Relaxed point defects in Zr4CN3 (R-3m)

Each is one defect in a periodic cell, named by the atoms that it adds and removes. Nearby atoms may have rearranged, and its site needn't be the most stable one. Unless it was free, the lattice is the bulk crystal's, which may come from another functional.

Sb in place of one Zr atom (C9N27SbZr35), relaxed in r2SCAN:
72
Lattice="9.8 0 0 -4.9 -8.4871 0 13.0667 7.5441 -10.6716" pbc="T T T"
C 13.068 1.887 -10.669
C 16.336 1.881 -10.668
C 19.596 1.888 -10.668
C 14.697 4.72 -10.668
C 17.97 4.717 -10.666
C 16.333 7.539 -10.668
Sb 21.235 6.602 -9.588
Zr 11.434 0.943 -9.347
Zr 14.697 0.965 -9.333
Zr 17.968 0.966 -9.33
Zr 9.785 3.757 -9.33
Zr 13.084 3.758 -9.333
Zr 16.331 3.771 -9.348
Zr 14.72 6.59 -9.33
Zr 17.946 6.595 -9.33
N 9.796 -0.002 -7.961
N 13.072 -0.004 -7.956
N 11.433 2.836 -7.956
N 4.799 -2.887 -7.879
N 8.263 -2.886 -7.878
N 11.436 -2.836 -7.946
N 6.532 0.112 -7.878
N 8.162 2.835 -7.946
N 14.705 2.832 -7.937
Zr 6.535 -3.75 -6.654
Zr 4.92 -0.952 -6.654
Zr 8.154 -0.95 -6.656
Zr 3.239 -3.788 -6.614
Zr 9.832 -3.781 -6.615
Zr 11.431 -0.934 -6.637
Zr 6.541 1.918 -6.615
Zr 9.806 1.879 -6.637
Zr 13.055 1.879 -6.65
N 6.532 -1.887 -5.353
N 1.626 -4.719 -5.296
N 9.801 -1.891 -5.335
N 13.069 -1.881 -5.338
N 8.163 0.946 -5.335
N 11.444 0.949 -5.333
N 14.695 0.95 -5.338
N 9.805 3.771 -5.338
N 13.07 3.764 -5.338
Zr 0.008 -5.653 -4
Zr 3.264 -5.649 -4.014
Zr 1.64 -2.836 -4.014
Zr 4.908 -2.825 -4.032
Zr 8.15 -2.814 -4.04
Zr 6.538 -0.022 -4.04
Zr 9.801 0 -4.044
Zr 13.061 -0.004 -4.022
Zr 11.427 2.826 -4.022
N 3.267 -3.772 -2.705
N 6.535 -3.777 -2.718
N 9.796 -3.773 -2.715
N 4.897 -0.939 -2.718
N 8.169 -0.942 -2.715
N 11.435 -0.933 -2.716
N 6.53 1.883 -2.715
N 9.809 1.882 -2.716
N 13.06 1.882 -2.712
Zr 3.263 -7.515 -1.371
Zr 0.023 -1.904 -1.371
Zr 6.508 -1.9 -1.364
Zr -3.25 -7.534 -1.333
Zr -0.016 -7.534 -1.342
Zr -1.633 -4.734 -1.342
Zr 1.635 -4.714 -1.311
Zr 4.898 -4.713 -1.326
Zr 3.267 -1.889 -1.326
C 8.164 -2.844 -0.031
C 6.519 0.006 -0.031
C 9.816 0.009 -0.033

Sb in place of one C atom (C8N27SbZr36), relaxed in r2SCAN:
72
Lattice="9.8 0 0 -4.9 -8.4871 0 13.0667 7.5441 -10.6716" pbc="T T T"
Sb 8.17 -0.941 -10.67
C 14.686 -0.944 -10.669
C 13.069 1.887 -10.667
C 16.329 1.902 -10.67
C 11.426 4.703 -10.669
C 14.712 4.703 -10.67
Zr 13.069 -1.878 -9.348
Zr 11.436 0.945 -9.345
Zr 14.703 0.947 -9.344
Zr 9.808 3.769 -9.348
Zr 13.072 3.773 -9.344
Zr 16.332 3.771 -9.346
Zr 10.001 -1.99 -9.186
Zr 8.177 1.169 -9.186
Zr 21.045 6.492 -9.187
N 13.07 0.005 -7.95
N 11.439 2.829 -7.95
N 4.853 -2.856 -7.901
N 8.168 -2.851 -7.927
N 11.488 -2.859 -7.897
N 6.515 0.012 -7.927
N 9.825 0.014 -7.929
N 14.702 2.83 -7.949
N 8.168 2.892 -7.897
Zr 8.173 -0.939 -6.653
Zr 13.067 1.886 -6.657
Zr 3.274 -3.768 -6.639
Zr 6.541 -3.783 -6.607
Zr 9.793 -3.783 -6.621
Zr 4.894 -0.931 -6.607
Zr 11.446 -0.92 -6.61
Zr 6.52 1.885 -6.621
Zr 9.826 1.886 -6.61
N 14.695 0.953 -5.351
N 13.073 3.763 -5.351
N 1.637 -4.713 -5.334
N 4.9 -4.701 -5.318
N 3.279 -1.893 -5.318
N 6.529 -1.889 -5.343
N 9.804 -1.886 -5.335
N 8.169 0.946 -5.335
N 11.444 0.949 -5.326
Zr 8.148 -2.825 -4.059
Zr 6.528 -0.019 -4.059
Zr 13.079 -0.008 -4.063
Zr 11.433 2.843 -4.063
Zr 4.907 -2.825 -4.011
Zr 11.453 -2.824 -4.048
Zr 9.801 0 -4.016
Zr 8.181 2.844 -4.048
Zr 14.699 2.828 -4.031
N 9.806 -3.831 -2.772
N 6.485 1.92 -2.772
N 13.121 1.917 -2.768
N 3.271 -3.769 -2.72
N 6.534 -3.769 -2.719
N 8.149 -0.953 -2.74
N 11.458 -0.951 -2.742
N 4.903 -0.944 -2.719
N 9.805 1.912 -2.742
Zr -3.072 -7.432 -1.483
Zr 3.074 -7.436 -1.483
Zr -0.003 -2.107 -1.483
Zr 0.005 -7.549 -1.321
Zr -1.635 -4.708 -1.321
Zr 1.641 -4.71 -1.323
Zr 4.902 -4.712 -1.325
Zr 3.271 -1.886 -1.325
Zr 6.537 -1.884 -1.324
C -1.612 -8.483 0
C -3.252 -5.642 0
C 4.905 -2.826 -0.003

Sb in place of one N atom (C9N26SbZr36), relaxed in r2SCAN:
72
Lattice="9.8 0 0 -4.9 -8.4871 0 13.0667 7.5441 -10.6716" pbc="T T T"
C 11.432 -0.937 -10.668
C 9.805 1.882 -10.668
C 13.063 1.884 -10.67
C 8.185 -0.933 -10.628
C 14.686 -0.932 -10.632
C 16.335 1.94 -10.605
C 11.436 4.698 -10.632
C 14.747 4.689 -10.605
C 17.917 4.686 -10.61
Zr 11.432 0.942 -9.366
Zr 9.814 -1.876 -9.312
Zr 13.057 -1.885 -9.315
Zr 8.182 0.95 -9.312
Zr 14.689 0.948 -9.324
Zr 9.796 3.763 -9.315
Zr 13.066 3.76 -9.324
Zr 16.339 3.776 -9.297
Zr 21.233 6.601 -9.343
N 9.802 0.001 -7.956
N 13.057 -0.009 -7.983
N 11.421 2.826 -7.983
N 14.7 2.829 -7.965
N 4.9 -2.829 -7.949
N 8.164 -2.824 -7.944
N 11.437 -2.817 -7.934
N 6.537 -0.005 -7.944
N 8.179 2.826 -7.934
Zr 14.689 -0.952 -6.673
Zr 11.442 -0.943 -6.671
Zr 9.805 1.894 -6.671
Zr 13.066 1.886 -6.672
Zr 16.332 1.903 -6.671
Zr 11.42 4.71 -6.673
Zr 14.714 4.706 -6.671
Zr 3.263 -3.774 -6.632
Zr 8.169 -0.942 -6.615
N 6.508 -1.901 -5.377
N 9.822 -1.905 -5.377
N 8.161 0.971 -5.377
N 11.507 0.986 -5.438
N 14.629 0.987 -5.438
N 13.069 3.689 -5.438
N 1.64 -4.711 -5.333
N 4.888 -4.707 -5.343
N 3.268 -1.9 -5.343
Zr 8.156 -3.075 -4.171
Zr 6.315 0.114 -4.171
Zr 10.017 0.126 -4.162
Zr 4.919 -2.818 -4.022
Zr 11.417 -2.814 -4.028
Zr 13.064 -0.001 -4.047
Zr 8.172 2.808 -4.028
Zr 11.431 2.827 -4.047
Zr 14.699 2.828 -4.045
N 1.61 -6.558 -2.71
N 4.921 -6.558 -2.7
N 0.026 -3.814 -2.71
N 3.266 -3.772 -2.728
N 6.509 -3.811 -2.71
N 1.681 -0.946 -2.7
N 4.854 -0.945 -2.71
Sb 8.167 -0.943 -2.722
N 13.07 1.888 -2.719
Zr 0.006 -7.551 -1.32
Zr -3.273 -7.548 -1.327
Zr -1.636 -4.707 -1.32
Zr 1.629 -4.717 -1.312
Zr 4.904 -4.716 -1.313
Zr 3.268 -1.882 -1.313
Zr 3.269 -7.361 -1.178
Zr 0.159 -1.975 -1.178
Zr 6.378 -1.976 -1.177
